Relaxed point defects in ZrGe (Fm-3m)

Each is one defect in a periodic cell, named by the atoms that it adds and removes. Nearby atoms may have rearranged, and its site needn't be the most stable one. Unless it was free, the lattice is the bulk crystal's, which may come from another functional.

Ga in place of one Zr atom (GaGe27Zr26), relaxed in r2SCAN:
54
Lattice="-8.2063 0 8.2063 0 -8.2063 8.2063 16.4125 16.4125 -16.4125" pbc="T T T"
Ge 13.682 13.682 -13.682
Zr 10.942 10.942 -10.942
Ge 13.682 10.937 -10.937
Ge 10.937 13.682 -10.937
Zr 13.676 13.676 -10.942
Ge 8.206 8.206 -8.206
Zr 10.953 8.206 -8.206
Ge 13.703 8.206 -8.206
Ge 10.937 10.937 -8.206
Zr 8.206 10.953 -8.206
Ge 8.206 13.703 -8.206
Zr 5.47 5.47 -5.47
Ge 8.206 5.476 -5.476
Zr 10.942 5.47 -5.47
Ge 5.476 8.206 -5.476
Zr 8.206 8.206 -5.46
Ge 10.937 8.206 -5.476
Zr 5.47 10.942 -5.47
Ge 8.206 10.937 -5.476
Ge 2.731 2.731 -2.731
Zr 5.47 2.736 -2.736
Ge 8.206 2.731 -2.731
Zr 2.736 5.47 -2.736
Ge 5.475 5.475 -2.731
Zr 8.206 5.465 -2.742
Ge 2.731 8.206 -2.731
Zr 5.465 8.206 -2.742
Ge 8.206 8.206 -2.709
Ga 0 0 0
Ge 2.709 0 0
Zr 5.46 0 0
Ge 0 2.709 0
Zr 2.742 2.742 0
Ge 5.476 2.731 0
Zr 0 5.46 0
Ge 2.731 5.476 0
Zr 5.465 5.465 0
Zr 0 -2.742 2.742
Ge 2.731 -2.731 2.731
Zr -2.742 0 2.742
Ge 0 0 2.709
Zr 2.742 0 2.742
Ge -2.731 2.731 2.731
Zr 0 2.742 2.742
Ge 2.731 2.731 2.731
Zr 0 -5.465 5.465
Ge 0 -2.731 5.476
Zr -5.465 0 5.465
Ge -2.731 0 5.476
Zr 0 0 5.46
Zr -2.742 -5.465 8.206
Zr -5.465 -2.742 8.206
Ge -2.731 -2.731 8.206
Zr -5.47 -5.47 10.942

Ga in place of one Ge atom (GaGe26Zr27), relaxed in r2SCAN:
54
Lattice="-8.2063 0 8.2063 0 -8.2063 8.2063 16.4125 16.4125 -16.4125" pbc="T T T"
Ge 13.677 13.677 -13.677
Zr 10.942 10.942 -10.921
Ge 13.677 10.942 -10.942
Ge 10.942 13.677 -10.942
Zr 13.674 13.674 -10.944
Ge 10.942 10.942 -8.207
Zr 5.472 5.472 -5.471
Ge 8.207 5.47 -5.471
Zr 10.942 5.491 -5.471
Ge 5.47 8.207 -5.471
Zr 8.205 8.205 -5.471
Ge 10.942 8.205 -5.471
Zr 5.491 10.942 -5.471
Ge 8.205 10.942 -5.471
Ge 2.735 2.735 -2.735
Zr 5.472 2.735 -2.734
Ge 8.207 2.735 -2.736
Zr 2.735 5.472 -2.734
Ge 5.472 5.472 -2.734
Zr 8.209 5.468 -2.738
Ge 2.735 8.207 -2.736
Zr 5.468 8.209 -2.738
Ge 8.205 8.205 -2.734
Zr 0.003 0.003 0.003
Ge 2.735 0.001 0.001
Zr 5.468 0.003 0.003
Ge 0.001 2.735 0.001
Zr 2.735 2.735 -0.021
Ge 5.47 2.735 0.001
Zr 8.205 2.735 -0.001
Zr 0.003 5.468 0.003
Ge 2.735 5.47 0.001
Zr 5.468 5.468 0.003
Ge 8.205 5.472 -0.001
Zr 2.735 8.205 -0.001
Ge 5.472 8.205 -0.001
Zr -0.001 -2.734 2.735
Ge 2.735 -2.735 2.735
Zr -2.734 -0.001 2.735
Ge 0.001 0.001 2.735
Zr 2.735 -0.021 2.735
Ge -2.735 2.735 2.735
Zr -0.021 2.735 2.735
Ga 2.735 2.735 2.735
Zr -0.001 -5.471 5.472
Ge -0.001 -2.734 5.472
Zr -5.471 -0.001 5.472
Ge -2.734 -0.001 5.472
Zr 0.003 0.003 5.468
Zr -2.734 -5.471 8.205
Zr -5.471 -2.734 8.205
Ge -2.734 -2.734 8.205
Ge -0.001 -0.001 8.205
Zr -5.471 -5.471 10.942
